Relaxed surfaces of Ba3Ga2O6 (I4/mmm)

Miller indices refer to the conventional cell with roughly a = 4.0 Å, c = 21.6 Å. A slab's termination, or an adsorbate's site, needn't be the most stable one. Unless it was free, the lattice is the bulk crystal's, which may come from another functional.

A (001) slab (3 Ba, 2 Ga and 6 O atoms), relaxed in r2SCAN:
11
Lattice="3.9616 0 0 0 3.9616 0 0 0 24.0979" pbc="T T F"
O 0 0 7.915
Ba 1.981 1.981 8.112
Ga 0 0 9.766
O 1.981 0 10.157
O 0 1.981 10.157
Ba 1.981 1.981 12.049
O 1.981 0 13.941
O 0 1.981 13.941
Ga 0 0 14.332
Ba 1.981 1.981 15.986
O 0 0 16.183

A (110) slab (12 Ba, 8 Ga and 24 O atoms), relaxed in r2SCAN with the first 18 atoms held:
44
Lattice="5.6025 0 0 -2.8013 10.8251 0 0 0 27.0051" pbc="T T F"
Ba 2.801 0 12.102
Ga 0 2.28 12.102
Ba 2.801 3.94 12.102
O 0 4.149 12.102
O 2.801 6.676 12.102
Ba 0 6.885 12.102
Ga 2.801 8.545 12.102
O 1.401 1.89 13.503
O 4.202 1.89 13.503
O -1.401 8.935 13.503
O 1.401 8.935 13.503
Ba 0 0 14.903
Ga 2.801 2.28 14.903
Ba 0 3.94 14.903
O 2.801 4.149 14.903
O 0 6.676 14.903
Ba 2.801 6.885 14.903
Ga 0 8.545 14.903
O 4.081 1.908 8.068
O -1.28 8.917 8.068
Ba 0 0 8.902
Ba 0.036 3.972 9.146
Ba 2.766 6.853 9.146
Ga 3.045 2.344 9.439
Ga -0.244 8.481 9.439
O 2.869 4.228 9.487
O -0.067 6.597 9.487
O 1.497 1.824 10.34
O 1.305 9.001 10.34
O 4.37 1.803 10.818
O -1.569 9.022 10.818
O 1.569 1.803 16.187
O 1.233 9.022 16.187
O 4.298 1.824 16.665
O -1.497 9.001 16.665
O 0.067 4.228 17.518
O 2.734 6.597 17.518
Ga 0.244 2.344 17.566
Ga 2.558 8.481 17.566
Ba 2.837 3.972 17.859
Ba -0.036 6.853 17.859
Ba 2.801 0 18.103
O 1.28 1.908 18.937
O 1.521 8.917 18.937
